Relaxed point defects in Sc7Ir8Cu15O30 (C2/m)

Each is one defect in a periodic cell, named by the atoms that it adds and removes. Nearby atoms may have rearranged, and its site needn't be the most stable one. Unless it was free, the lattice is the bulk crystal's, which may come from another functional.

Cu in place of one Sc atom (Cu31Ir16O60Sc13, charge -1, atomic moments summing to 1 μB), loosely relaxed in r2SCAN:
120
Lattice="0 9.4576 0 8.5267 4.7288 0.2219 2.9247 0 -18.0379" pbc="T T T"
Sc 11.421 4.73 -17.777
Sc 11.433 7.877 -17.804
Sc 11.436 11.04 -17.802
O 9.36 4.734 -17.423
O 9.359 7.917 -17.433
O 9.364 11.002 -17.432
Cu 6.293 3.061 -17.126
Cu 6.293 6.424 -17.123
Cu 6.14 9.445 -17.036
O 3.035 1.583 -16.638
O 2.886 4.729 -16.644
O 3.038 7.877 -16.636
Ir 9.489 6.318 -16.085
Ir 9.49 12.605 -16.086
Sc 9.35 9.459 -15.955
O 7.463 3.117 -15.707
O 7.463 6.352 -15.703
O 7.299 9.457 -15.623
Cu 4.202 1.602 -15.232
Cu 3.999 4.725 -15.186
Cu 4.212 7.873 -15.236
O 9.509 4.732 -14.76
O 9.523 7.806 -14.651
O 9.523 11.116 -14.653
Sc 7.376 4.733 -14.289
Ir 7.472 7.886 -14.286
Ir 7.471 11.038 -14.292
O 5.312 4.724 -13.902
O 5.454 7.882 -13.889
O 5.452 11.039 -13.892
Cu 2.23 2.975 -13.511
Cu 2.218 6.475 -13.499
Cu 10.691 4.73 -13.339
O 7.51 3.135 -12.935
O 7.51 6.325 -12.933
O 7.535 9.465 -12.926
Ir 5.434 3.158 -12.525
Ir 5.433 6.298 -12.53
Sc 5.424 9.463 -12.455
O 3.438 3.062 -12.144
O 3.438 6.39 -12.146
O 3.346 9.455 -12.145
Cu 8.759 6.325 -11.604
Cu 8.865 9.471 -11.64
Cu 8.762 12.573 -11.608
O 5.397 4.731 -11.199
O 5.479 7.821 -11.122
O 5.482 11.094 -11.113
Ir 3.435 1.566 -10.762
Cu 3.472 4.731 -10.774
Ir 3.433 7.886 -10.763
O 9.908 6.272 -10.196
O 10.032 9.457 -10.226
O 9.907 12.637 -10.194
Cu 6.557 4.748 -9.752
Cu 6.656 7.747 -9.715
Cu 6.66 11.163 -9.71
O 3.568 3.077 -9.399
O 3.572 6.381 -9.396
O 3.495 9.453 -9.396
Sc 1.536 3.152 -9.087
Sc 1.539 6.3 -9.084
Sc 9.941 4.728 -8.77
O 7.86 4.732 -8.427
O 7.949 7.891 -8.431
O 7.954 11.022 -8.428
Cu 4.848 2.985 -8.127
Cu 4.85 6.492 -8.121
Cu 4.693 9.441 -8.012
O 1.484 4.723 -7.657
O 1.549 1.592 -7.638
O 1.55 7.862 -7.64
Ir 8.027 6.317 -7.077
Ir 8.027 12.602 -7.079
Sc 7.952 9.454 -7.021
O 5.989 3.089 -6.695
O 5.991 6.37 -6.689
O 5.886 9.453 -6.612
Cu 2.743 7.844 -6.26
Cu 2.726 1.607 -6.243
Cu 2.636 4.707 -6.224
O 8.098 4.73 -5.723
O 8.05 7.82 -5.652
O 8.047 11.095 -5.659
Sc 6.012 4.726 -5.357
Ir 6.011 7.884 -5.273
Ir 6.008 11.03 -5.28
O 3.929 4.719 -4.904
O 3.966 7.869 -4.893
O 3.965 11.038 -4.89
Cu 0.751 2.987 -4.523
Cu 0.737 6.463 -4.52
Cu 0.746 9.457 -4.515
O 6.038 3.145 -3.927
O 6.037 6.305 -3.925
O 6.088 9.461 -3.9
Ir 4.001 3.147 -3.531
Ir 3.997 6.299 -3.538
Sc 4.012 9.452 -3.483
O 1.962 3.087 -3.156
O 1.959 6.363 -3.163
O 1.908 9.454 -3.076
Cu 7.258 6.305 -2.561
Cu 7.385 9.466 -2.591
Cu 7.268 12.592 -2.569
O 4.13 4.727 -2.208
O 3.993 7.821 -2.116
O 3.994 11.079 -2.111
Sc 2.077 4.729 -1.814
Ir 1.955 1.582 -1.73
Ir 1.954 7.867 -1.733
O 8.422 6.296 -1.154
O 8.548 9.46 -1.171
O 8.422 12.619 -1.154
Cu 5.268 4.745 -0.781
Cu 5.155 7.763 -0.69
Cu 5.158 11.129 -0.689
O 2.071 3.173 -0.376
O 2.076 6.283 -0.375
O 2.038 9.452 -0.398

Cu in place of one Ir atom (Cu31Ir15O60Sc14, charge -2), loosely relaxed in r2SCAN:
120
Lattice="0 9.4576 0 8.5267 4.7288 0.2219 2.9247 0 -18.0379" pbc="T T T"
Sc 11.39 4.741 -17.76
Sc 11.405 7.885 -17.784
Sc 11.408 11.051 -17.796
O 9.336 4.749 -17.437
O 9.337 7.932 -17.439
O 9.338 11.01 -17.439
Cu 6.274 3.059 -17.133
Cu 6.263 6.405 -17.094
Cu 6.069 9.426 -17.024
O 2.859 4.743 -16.655
O 3.042 1.592 -16.647
O 3.033 7.887 -16.642
Ir 9.486 6.327 -16.09
Ir 9.485 12.62 -16.098
Sc 9.316 9.469 -15.944
O 7.462 3.102 -15.735
O 7.475 6.338 -15.71
O 7.269 9.434 -15.652
Cu 4.256 1.464 -15.289
Cu 4.09 4.899 -15.303
Cu 4.209 7.86 -15.239
O 9.534 4.747 -14.768
O 9.497 7.807 -14.657
O 9.529 11.135 -14.682
Sc 7.356 4.676 -14.268
Ir 7.445 7.874 -14.304
Ir 7.471 11.023 -14.316
O 5.353 4.835 -14.012
O 5.423 7.878 -13.874
O 5.461 10.975 -13.94
Cu 2.213 6.526 -13.535
Cu 10.675 4.712 -13.289
Cu 10.611 7.675 -13.209
O 7.612 3.105 -12.994
O 7.497 6.328 -12.947
O 7.546 9.453 -12.941
Cu 5.463 3.118 -12.561
Ir 5.463 6.293 -12.55
Sc 5.458 9.538 -12.466
O 3.428 6.37 -12.177
O 3.341 3.037 -12.137
O 3.345 9.443 -12.077
Cu 8.863 12.557 -11.7
Cu 8.718 6.382 -11.602
Cu 8.874 9.431 -11.647
O 5.658 4.727 -11.214
O 5.476 7.811 -11.127
O 5.429 10.959 -10.997
Sc 3.645 4.673 -10.927
Ir 3.417 1.566 -10.726
Ir 3.449 7.851 -10.745
O 9.859 6.322 -10.195
O 10.034 9.46 -10.209
O 9.904 12.603 -10.206
Cu 6.731 4.853 -9.755
Cu 6.64 7.761 -9.706
Cu 6.572 10.973 -9.602
O 3.571 3.17 -9.395
O 3.577 6.251 -9.411
O 3.561 9.421 -9.389
Sc 1.507 3.156 -9.067
Sc 1.519 6.299 -9.068
Sc 1.507 9.464 -9.088
O 7.964 4.75 -8.389
O 7.941 7.901 -8.416
O 7.957 11.015 -8.403
Cu 4.849 3.048 -8.107
Cu 4.871 6.403 -8.132
Cu 4.778 9.429 -8.036
O 1.575 1.572 -7.653
O 1.56 7.891 -7.662
O 1.477 4.724 -7.629
Ir 8.057 6.329 -7.059
Ir 8.045 12.609 -7.069
Sc 7.953 9.453 -7.004
O 6.001 3.093 -6.68
O 6.01 6.377 -6.685
O 5.894 9.451 -6.583
Cu 2.735 7.874 -6.269
Cu 2.734 1.597 -6.247
Cu 2.65 4.705 -6.221
O 8.112 4.739 -5.716
O 8.037 7.835 -5.621
O 8.034 11.095 -5.647
Sc 6.027 4.736 -5.359
Ir 6.002 7.884 -5.259
Ir 6.002 11.033 -5.269
O 3.939 4.722 -4.904
O 3.951 7.871 -4.896
O 3.957 11.037 -4.883
Cu 0.734 2.999 -4.494
Cu 0.748 9.461 -4.51
Cu 9.251 11.191 -4.292
O 6.028 3.155 -3.926
O 6.024 6.3 -3.914
O 6.073 9.462 -3.888
Ir 3.991 3.151 -3.531
Ir 3.983 6.3 -3.539
Sc 3.997 9.448 -3.478
O 1.948 6.357 -3.164
O 1.958 3.096 -3.145
O 1.899 9.453 -3.073
Cu 7.377 9.471 -2.591
Cu 7.252 12.599 -2.565
Cu 7.242 6.307 -2.548
O 4.107 4.732 -2.212
O 3.973 7.818 -2.116
O 3.977 11.081 -2.118
Sc 2.055 4.737 -1.793
Ir 1.937 1.585 -1.729
Ir 1.933 7.863 -1.734
O 8.533 9.468 -1.172
O 8.406 12.629 -1.155
O 8.41 6.306 -1.149
Cu 5.237 4.754 -0.782
Cu 5.13 7.77 -0.688
Cu 5.136 11.136 -0.695
O 2.048 3.175 -0.379
O 2.055 6.288 -0.367
O 2.002 9.448 -0.412

Cu in place of one Ir atom (Cu31Ir15O60Sc14, charge -1, atomic moments summing to 1 μB), loosely relaxed in r2SCAN:
120
Lattice="0 9.4576 0 8.5267 4.7288 0.2219 2.9247 0 -18.0379" pbc="T T T"
Sc 11.415 4.748 -17.76
Sc 11.425 7.892 -17.789
Sc 11.413 11.056 -17.811
O 9.355 4.76 -17.421
O 9.351 7.928 -17.433
O 9.34 11.02 -17.429
Cu 6.275 3.06 -17.13
Cu 6.285 6.428 -17.116
Cu 6.102 9.444 -17.014
O 2.861 4.751 -16.655
O 3.061 1.6 -16.626
O 3.023 7.889 -16.635
Ir 9.509 6.338 -16.079
Ir 9.479 12.622 -16.089
Sc 9.328 9.465 -15.957
O 7.448 3.103 -15.72
O 7.49 6.374 -15.721
O 7.279 9.458 -15.617
Cu 4.09 4.891 -15.307
Cu 4.225 1.553 -15.216
Cu 4.208 7.851 -15.24
O 9.546 4.75 -14.757
O 9.492 11.13 -14.671
O 9.524 7.824 -14.635
Sc 7.393 4.718 -14.329
Ir 7.466 7.886 -14.289
Ir 7.443 11.044 -14.284
O 5.394 4.864 -14.064
O 5.437 7.861 -13.883
O 5.429 11.026 -13.85
Cu 2.219 2.975 -13.484
Cu 2.197 6.492 -13.544
Cu 10.691 14.162 -13.298
O 7.499 3.154 -12.956
O 7.509 6.321 -12.947
O 7.544 9.461 -12.921
Ir 5.47 6.271 -12.568
Cu 5.498 3.107 -12.547
Sc 5.462 9.471 -12.446
O 3.48 3.051 -12.165
O 3.43 6.349 -12.2
O 3.35 9.425 -12.092
Cu 8.78 12.608 -11.669
Cu 8.727 6.346 -11.598
Cu 8.867 9.438 -11.633
O 5.619 4.659 -11.282
O 5.462 7.767 -11.121
O 5.451 10.903 -11
Sc 3.595 4.701 -10.887
Ir 3.441 1.556 -10.75
Ir 3.429 7.839 -10.76
O 9.885 6.32 -10.201
O 10.035 9.45 -10.211
O 9.886 12.601 -10.214
Cu 6.724 4.754 -9.826
Cu 6.632 7.758 -9.708
Cu 6.578 10.968 -9.602
O 3.566 3.156 -9.412
O 3.565 6.253 -9.41
O 3.512 9.421 -9.412
Sc 1.491 6.3 -9.051
Sc 1.495 3.145 -9.044
Sc 9.974 4.729 -8.844
O 7.911 4.738 -8.418
O 7.93 7.903 -8.424
O 7.946 11 -8.398
Cu 4.84 3.04 -8.115
Cu 4.847 6.415 -8.123
Cu 4.722 9.433 -8.037
O 1.56 7.886 -7.659
O 1.569 1.563 -7.649
O 1.464 4.718 -7.632
Ir 8.039 6.319 -7.075
Ir 8.033 12.604 -7.076
Sc 7.931 9.44 -6.978
O 5.995 3.096 -6.689
O 6.002 6.367 -6.693
O 5.868 9.45 -6.602
Cu 2.731 7.876 -6.257
Cu 2.729 1.593 -6.24
Cu 2.631 4.709 -6.216
O 8.097 4.736 -5.731
O 8.037 11.102 -5.654
O 8.043 7.807 -5.629
Sc 6.005 4.731 -5.342
Ir 6.001 7.881 -5.269
Ir 5.999 11.03 -5.277
O 3.926 4.724 -4.904
O 3.957 7.877 -4.894
O 3.959 11.038 -4.882
Cu 0.741 2.987 -4.499
Cu 0.737 9.459 -4.518
Cu 9.257 11.201 -4.298
O 6.038 3.143 -3.926
O 6.034 6.308 -3.916
O 6.072 9.458 -3.899
Ir 3.997 3.152 -3.53
Ir 3.99 6.304 -3.538
Sc 3.99 9.452 -3.467
O 1.954 6.37 -3.167
O 1.963 3.097 -3.146
O 1.894 9.458 -3.076
Cu 7.374 9.466 -2.592
Cu 7.267 12.595 -2.569
Cu 7.25 6.315 -2.546
O 4.121 4.734 -2.207
O 3.986 7.818 -2.113
O 3.987 11.087 -2.114
Sc 2.065 4.745 -1.806
Ir 1.947 1.589 -1.727
Ir 1.944 7.871 -1.732
O 8.538 9.471 -1.174
O 8.416 12.642 -1.154
O 8.418 6.31 -1.144
Cu 5.25 4.764 -0.771
Cu 5.149 7.759 -0.689
Cu 5.14 11.144 -0.687
O 2.06 3.182 -0.382
O 2.06 6.294 -0.368
O 2.026 9.454 -0.399

Sc in place of one O atom (Cu30Ir16O59Sc15, charge +1), loosely relaxed in r2SCAN:
120
Lattice="0 9.4576 0 8.5267 4.7288 0.2219 2.9247 0 -18.0379" pbc="T T T"
Sc 11.413 7.894 -17.796
Sc 11.418 11.025 -17.795
O 9.461 4.731 -17.621
O 9.376 7.954 -17.352
O 9.38 10.963 -17.353
Cu 6.234 3.125 -17.059
Cu 6.245 6.336 -17.064
Cu 6.272 9.469 -17.072
O 3.034 1.438 -16.672
O 3.031 8.024 -16.673
O 2.977 4.729 -16.595
Ir 9.447 6.122 -16.144
Ir 9.441 12.795 -16.147
Sc 9.434 9.46 -15.843
O 7.453 3.209 -15.685
O 7.457 6.252 -15.684
O 7.379 9.463 -15.646
Cu 4.443 2.022 -15.491
Cu 4.445 7.435 -15.492
Cu 4.293 4.726 -15.304
Sc 2.757 9.455 -15.058
O 9.482 7.65 -14.708
O 9.491 11.271 -14.704
Ir 7.456 7.859 -14.331
Ir 7.462 11.064 -14.328
Sc 7.804 4.727 -14.177
O 5.399 7.882 -13.961
O 5.403 11.038 -13.964
O 5.517 4.725 -13.934
Cu 10.617 7.482 -13.269
Cu 10.641 11.438 -13.273
O 7.533 9.461 -12.988
O 7.422 3.085 -12.905
O 7.416 6.372 -12.918
Ir 5.414 3.144 -12.573
Cu 10.135 4.73 -12.648
Ir 5.416 6.311 -12.575
Sc 5.475 9.458 -12.47
O 3.357 3.057 -12.196
O 3.364 6.39 -12.189
O 3.411 9.455 -12.061
Cu 8.766 9.453 -11.61
Cu 8.653 6.384 -11.545
Cu 8.663 12.521 -11.539
O 5.553 4.729 -11.249
O 5.424 7.819 -11.144
O 5.422 11.092 -11.14
Sc 3.485 4.723 -10.889
Ir 3.399 1.591 -10.735
Ir 3.402 7.861 -10.735
O 9.848 6.298 -10.155
O 9.947 9.458 -10.204
O 9.854 12.616 -10.149
Cu 6.687 4.732 -9.8
Cu 6.605 7.747 -9.735
Cu 6.598 11.157 -9.728
O 3.492 3.204 -9.406
O 3.498 6.247 -9.407
O 3.491 9.455 -9.395
Sc 9.948 4.731 -8.767
Sc 9.953 7.882 -8.793
Sc 9.96 11.034 -8.79
O 7.871 4.731 -8.399
O 7.86 7.9 -8.412
O 7.863 11.019 -8.412
Cu 4.778 3.048 -8.118
Cu 4.782 6.41 -8.118
Cu 4.649 9.462 -7.989
O 1.509 1.586 -7.614
O 1.397 4.728 -7.612
O 1.506 7.875 -7.613
Ir 7.982 6.317 -7.06
Ir 7.98 12.604 -7.06
Sc 7.864 9.46 -6.979
O 5.936 3.08 -6.696
O 5.939 6.38 -6.694
O 5.814 9.457 -6.586
Cu 2.675 1.623 -6.217
Cu 2.595 4.728 -6.214
Cu 2.672 7.844 -6.218
O 8.071 4.732 -5.709
O 7.99 7.818 -5.631
O 7.992 11.102 -5.633
Sc 5.977 4.728 -5.379
Ir 5.956 7.885 -5.267
Ir 5.958 11.031 -5.27
O 3.883 4.726 -4.887
O 3.916 7.869 -4.876
O 3.918 11.046 -4.875
Cu 0.756 9.465 -4.526
Cu 9.208 7.69 -4.272
Cu 9.202 11.228 -4.266
O 5.986 3.156 -3.933
O 5.984 6.298 -3.932
O 6.082 9.46 -3.891
Ir 3.96 3.149 -3.524
Ir 3.959 6.305 -3.528
Sc 4.021 9.455 -3.489
O 1.916 3.077 -3.142
O 1.915 6.381 -3.142
O 1.912 9.458 -3.066
Cu 7.223 6.364 -2.595
Cu 7.377 9.459 -2.582
Cu 7.238 12.538 -2.61
O 4.087 4.729 -2.215
O 4.006 7.834 -2.084
O 4.008 11.076 -2.083
Sc 2.052 4.73 -1.834
Ir 1.975 1.59 -1.726
Ir 1.975 7.867 -1.724
O 8.426 6.401 -1.225
O 8.427 12.513 -1.227
O 8.52 9.459 -1.13
Cu 5.328 4.734 -0.919
Cu 5.198 7.829 -0.663
Cu 5.203 11.075 -0.666
O 2.063 3.174 -0.361
O 2.068 6.286 -0.359
O 2.159 9.459 -0.399
Sc 0.099 9.458 -0.302

Sc in place of one O atom (Cu30Ir16O59Sc15, charge +3), loosely relaxed in r2SCAN:
120
Lattice="0 9.4576 0 8.5267 4.7288 0.2219 2.9247 0 -18.0379" pbc="T T T"
Sc 11.414 7.877 -17.812
O 9.425 4.729 -17.512
O 9.362 7.864 -17.313
O 9.357 11.015 -17.326
Cu 6.242 3.079 -17.08
Cu 6.256 6.347 -17.109
Cu 6.194 9.438 -17.037
O 3.015 1.393 -16.607
O 2.916 4.717 -16.614
O 3.013 8.018 -16.627
Ir 9.449 12.779 -16.057
Ir 9.453 6.109 -16.035
Sc 9.381 9.444 -15.911
O 7.445 3.158 -15.686
O 7.44 6.292 -15.695
O 7.323 9.448 -15.619
Cu 4.456 2.026 -15.495
Cu 4.455 7.372 -15.504
Cu 4.182 4.733 -15.303
Sc 2.854 9.416 -15.048
O 9.496 11.207 -14.665
O 9.479 7.688 -14.641
Sc 7.502 4.734 -14.275
Ir 7.458 7.865 -14.309
Ir 7.473 11.041 -14.311
O 5.429 4.726 -13.957
O 5.399 7.876 -13.973
O 5.42 11.044 -13.966
Cu 10.669 7.587 -13.269
Cu 10.699 11.271 -13.306
O 7.567 9.452 -12.961
O 7.5 3.109 -12.936
O 7.483 6.361 -12.912
Ir 5.452 3.146 -12.58
Ir 5.443 6.309 -12.585
Sc 5.508 9.452 -12.494
Cu 10.095 5.007 -12.442
O 3.421 3.094 -12.215
O 3.415 6.367 -12.219
O 3.367 9.446 -12.216
Cu 8.833 9.439 -11.611
Cu 8.719 12.573 -11.579
Cu 8.569 6.486 -11.442
O 5.577 4.732 -11.265
O 5.456 7.819 -11.178
O 5.443 11.086 -11.175
Ir 3.411 1.583 -10.799
Sc 3.519 4.739 -10.829
Ir 3.418 7.881 -10.801
O 9.872 6.321 -10.164
O 9.994 9.467 -10.2
O 9.902 12.645 -10.201
Cu 6.698 4.752 -9.811
Cu 6.637 7.757 -9.765
Cu 6.6 11.148 -9.743
O 3.481 9.461 -9.467
O 3.516 3.146 -9.443
O 3.517 6.321 -9.438
Sc 9.961 7.902 -8.752
Sc 9.949 11.051 -8.782
Sc 9.948 4.746 -8.718
O 7.877 4.738 -8.426
O 7.874 7.913 -8.431
O 7.87 11.022 -8.439
Cu 4.786 3.01 -8.129
Cu 4.79 6.455 -8.127
Cu 4.63 9.471 -8.035
O 1.536 1.6 -7.612
O 1.41 4.754 -7.621
O 1.53 7.881 -7.622
Ir 7.995 6.322 -7.079
Ir 7.989 12.609 -7.08
Sc 7.847 9.472 -6.962
O 5.951 3.091 -6.713
O 5.957 6.377 -6.713
O 5.795 9.458 -6.62
Cu 2.689 1.612 -6.204
Cu 2.591 4.743 -6.202
Cu 2.686 7.858 -6.212
O 8.072 4.735 -5.731
O 8.004 7.813 -5.651
O 8.004 11.121 -5.648
Sc 5.969 4.733 -5.367
Ir 5.962 7.888 -5.284
Ir 5.962 11.033 -5.288
O 3.885 4.725 -4.88
O 3.928 7.869 -4.868
O 3.93 11.039 -4.861
Cu 0.744 9.451 -4.527
Cu 9.22 7.668 -4.289
Cu 9.213 11.225 -4.273
O 5.99 3.147 -3.942
O 5.994 6.312 -3.936
O 6.076 9.463 -3.905
Ir 3.966 3.146 -3.513
Ir 3.969 6.303 -3.516
Sc 4.016 9.448 -3.467
O 1.918 3.053 -3.142
O 1.921 6.373 -3.138
O 1.901 9.446 -3.058
Cu 7.225 6.371 -2.596
Cu 7.37 9.459 -2.588
Cu 7.245 12.507 -2.631
O 4.104 4.729 -2.192
O 3.998 7.824 -2.058
O 3.996 11.077 -2.066
Sc 2.062 4.71 -1.854
Ir 1.962 1.576 -1.715
Ir 1.96 7.856 -1.717
O 8.407 6.378 -1.209
O 8.406 12.504 -1.224
O 8.507 9.438 -1.128
Cu 5.3 4.75 -0.841
Cu 5.173 7.755 -0.625
Cu 5.172 11.127 -0.639
O 2.047 6.27 -0.357
O 2.107 9.444 -0.379
O 2.049 3.159 -0.348
Sc 0.052 9.437 -0.302
Sc 8.485 11.008 0.214

Sc in place of one O atom (Cu30Ir16O59Sc15, charge -1), loosely relaxed in r2SCAN:
120
Lattice="0 9.4576 0 8.5267 4.7288 0.2219 2.9247 0 -18.0379" pbc="T T T"
O 9.462 8.089 -17.681
O 9.466 10.818 -17.682
O 9.412 4.745 -17.396
Cu 6.282 6.417 -17.052
Cu 6.173 9.443 -17.05
Cu 6.267 3.061 -17.042
O 3.025 1.501 -16.666
O 3.021 7.955 -16.672
O 2.972 4.726 -16.622
Sc 9.362 9.455 -16.134
Ir 9.458 6.342 -16.034
Ir 9.451 12.592 -16.046
O 7.449 3.137 -15.638
O 7.451 6.338 -15.634
O 7.324 9.465 -15.635
Cu 4.357 1.944 -15.43
Cu 4.362 7.509 -15.444
Cu 4.245 4.724 -15.283
Sc 10.965 4.724 -14.866
O 9.426 7.903 -14.664
O 9.436 11.03 -14.678
Ir 7.406 7.897 -14.277
Ir 7.415 11.036 -14.277
Sc 7.865 4.735 -14.245
O 5.483 4.727 -13.912
O 5.344 7.837 -13.928
O 5.355 11.084 -13.926
Cu 10.578 7.578 -13.264
Cu 10.59 11.324 -13.269
O 7.395 3.101 -12.895
O 7.387 6.366 -12.905
O 7.507 9.469 -12.907
Cu 10.126 4.74 -12.566
Ir 5.403 3.161 -12.543
Ir 5.4 6.298 -12.55
Sc 5.45 9.459 -12.535
O 3.334 3.043 -12.175
O 3.336 6.404 -12.171
O 3.402 9.457 -12.01
Cu 8.642 6.399 -11.557
Cu 8.797 9.473 -11.599
Cu 8.655 12.522 -11.555
O 5.59 4.733 -11.209
O 5.416 7.839 -11.133
O 5.417 11.075 -11.127
Sc 3.528 4.724 -10.922
Ir 3.404 1.594 -10.713
Ir 3.401 7.86 -10.716
O 9.841 6.309 -10.157
O 9.98 9.457 -10.195
O 9.844 12.599 -10.152
Cu 6.758 4.746 -9.802
Cu 6.619 7.765 -9.741
Cu 6.617 11.137 -9.733
O 3.52 3.224 -9.397
O 3.526 6.232 -9.4
O 3.532 9.453 -9.376
Sc 1.471 6.299 -9.029
Sc 1.47 9.456 -9.038
Sc 9.99 7.881 -8.812
O 7.923 4.733 -8.39
O 7.887 7.903 -8.419
O 7.893 11.013 -8.417
Cu 4.799 3.06 -8.113
Cu 4.802 6.418 -8.114
Cu 4.701 9.439 -7.997
O 1.529 1.575 -7.634
O 1.424 4.723 -7.612
O 1.528 7.879 -7.635
Ir 8.012 6.323 -7.064
Ir 8.01 12.598 -7.065
Sc 7.903 9.457 -6.992
O 5.966 3.08 -6.699
O 5.968 6.382 -6.697
O 5.852 9.455 -6.588
Cu 2.683 1.63 -6.234
Cu 2.617 4.709 -6.212
Cu 2.695 7.823 -6.249
O 8.103 4.732 -5.725
O 8.02 7.827 -5.631
O 8.021 11.091 -5.636
Sc 6.015 4.729 -5.379
Ir 5.987 7.885 -5.271
Ir 5.989 11.032 -5.275
O 3.934 4.723 -4.916
O 3.937 7.847 -4.913
O 3.939 11.066 -4.908
Cu 0.73 2.993 -4.504
Cu 0.772 9.465 -4.538
Cu 9.244 11.194 -4.274
O 6.039 3.159 -3.945
O 6.032 6.296 -3.945
O 6.11 9.459 -3.895
Ir 4.008 3.16 -3.543
Ir 4.003 6.293 -3.549
Sc 4.03 9.454 -3.546
O 1.974 3.088 -3.163
O 1.97 6.364 -3.164
O 1.919 9.456 -3.092
Cu 7.252 6.341 -2.589
Cu 7.427 9.445 -2.589
Cu 7.278 12.574 -2.604
O 4.209 4.73 -2.212
O 3.988 7.84 -2.172
O 3.99 11.066 -2.169
Sc 2.158 4.727 -1.811
Ir 1.98 1.584 -1.748
Ir 1.979 7.868 -1.748
O 8.446 6.352 -1.218
O 8.651 9.453 -1.204
O 8.449 12.558 -1.216
Cu 5.238 7.91 -0.852
Cu 5.242 10.978 -0.854
Cu 5.367 4.748 -0.794
O 2.137 3.16 -0.381
O 2.141 6.296 -0.38
O 2.063 9.454 -0.403
Sc 0.012 3.164 -0.011
Sc 8.49 4.727 0.02
Sc 0.013 6.285 -0.011

Sc in place of one O atom (Cu30Ir16O59Sc15, charge -3), loosely relaxed in r2SCAN:
120
Lattice="0 9.4576 0 8.5267 4.7288 0.2219 2.9247 0 -18.0379" pbc="T T T"
Sc 11.373 7.875 -17.798
Sc 11.372 11.028 -17.787
O 9.303 4.728 -17.41
O 9.303 7.914 -17.411
O 9.305 10.992 -17.407
Cu 6.211 3.098 -17.073
Cu 6.208 6.379 -17.066
Cu 6.059 9.45 -17.05
O 2.904 1.53 -16.733
O 2.907 7.918 -16.729
O 2.844 4.719 -16.615
Ir 9.394 6.299 -16.075
Ir 9.393 12.613 -16.075
Sc 9.293 9.449 -15.924
O 7.367 3.163 -15.651
O 7.255 9.451 -15.69
O 7.37 6.297 -15.647
Cu 4.155 1.457 -15.426
Cu 4.182 7.99 -15.444
Cu 3.963 4.716 -15.145
O 9.424 4.727 -14.723
O 9.429 11.132 -14.651
O 9.442 7.775 -14.645
Ir 7.386 7.89 -14.323
Ir 7.377 11.02 -14.333
Sc 7.293 4.731 -14.109
O 5.366 8.007 -14.11
O 5.353 10.887 -14.107
O 5.235 4.729 -13.816
Cu 10.729 7.556 -13.384
Cu 10.684 11.35 -13.354
Cu 10.6 4.722 -13.267
O 7.491 9.461 -12.971
O 7.503 3.022 -12.917
O 7.496 6.431 -12.901
Sc 5.393 9.448 -12.659
Ir 5.475 3.214 -12.37
Ir 5.464 6.242 -12.357
O 3.429 2.942 -12.269
O 3.418 6.519 -12.261
O 3.324 9.449 -12.091
Cu 8.772 6.463 -11.568
Cu 8.819 12.439 -11.62
Cu 8.639 9.478 -11.532
Sc 3.044 4.728 -11.39
O 5.549 7.908 -11.124
O 5.55 11.005 -11.139
Ir 3.513 1.569 -10.758
Ir 3.509 7.887 -10.746
Sc 5.46 4.727 -10.287
Cu 7.861 4.666 -10.236
O 9.998 6.38 -10.189
O 9.998 12.554 -10.199
O 9.852 9.459 -10.143
Cu 6.83 7.828 -9.798
Cu 6.812 11.106 -9.795
O 3.719 3.336 -9.653
O 3.699 6.132 -9.606
O 3.744 9.462 -9.407
Sc 1.702 9.472 -9.064
Sc 1.625 6.309 -8.962
Sc 1.678 3.171 -8.95
O 8.083 7.87 -8.455
O 8.06 11.03 -8.446
O 8.173 4.722 -8.32
Cu 4.899 9.447 -8.018
Cu 4.595 6.022 -7.857
Cu 4.579 3.461 -7.84
O 1.713 1.562 -7.653
O 1.738 7.919 -7.67
O 1.475 4.747 -7.603
Sc 7.974 9.437 -7.058
Ir 8.146 6.328 -7.045
Ir 8.166 12.575 -7.045
O 6.153 2.994 -6.732
O 6.113 6.439 -6.706
Cu 3.008 4.697 -6.468
O 5.952 9.45 -6.545
Cu 2.89 1.782 -6.295
Cu 2.874 7.761 -6.283
O 8.065 4.724 -5.71
Sc 5.853 4.703 -5.556
O 8.05 7.866 -5.624
O 8.056 11.026 -5.633
Ir 6.02 7.867 -5.237
Ir 6.027 11.038 -5.245
O 3.896 4.741 -4.758
O 3.973 7.848 -4.843
O 3.977 11.069 -4.844
Cu 9.136 4.732 -4.222
Cu 9.222 7.725 -4.241
Cu 9.216 11.19 -4.241
O 5.99 3.203 -3.963
O 5.983 6.239 -3.962
O 6.012 9.459 -3.836
Ir 3.979 3.15 -3.472
Ir 3.975 6.312 -3.466
Sc 3.96 9.462 -3.468
O 1.925 3.09 -3.116
O 1.92 6.379 -3.117
O 1.834 9.459 -3.057
Cu 7.226 6.26 -2.636
Cu 7.315 9.468 -2.557
Cu 7.239 12.615 -2.645
O 4.065 4.729 -2.143
O 3.911 7.89 -2.053
O 3.92 11.04 -2.06
Sc 2.022 4.737 -1.803
Ir 1.888 1.587 -1.712
Ir 1.881 7.876 -1.708
O 8.342 6.348 -1.204
O 8.491 9.456 -1.151
O 8.337 12.548 -1.2
Cu 5.195 4.725 -0.734
Cu 5.057 7.836 -0.629
Cu 5.069 11.077 -0.636
O 2.011 3.179 -0.354
O 1.951 9.462 -0.388
O 2.011 6.284 -0.35
Sc 8.41 4.721 0.102
